Relaxed crystal structures

MgWO4 (P2/c), relaxed in r2SCAN+U:
{"group": "P2/c", "cell": {"a": 4.686, "b": 5.68, "c": 4.93, "beta": 90.58}, "sites": [["Mg", "2e", 0, 0.1704, 0.25], ["W", "2f", 0.5, 0.6822, 0.25], ["O", "4g", 0.2427, 0.1229, 0.5994], ["O", "4g", 0.2843, 0.3924, 0.0639]]}
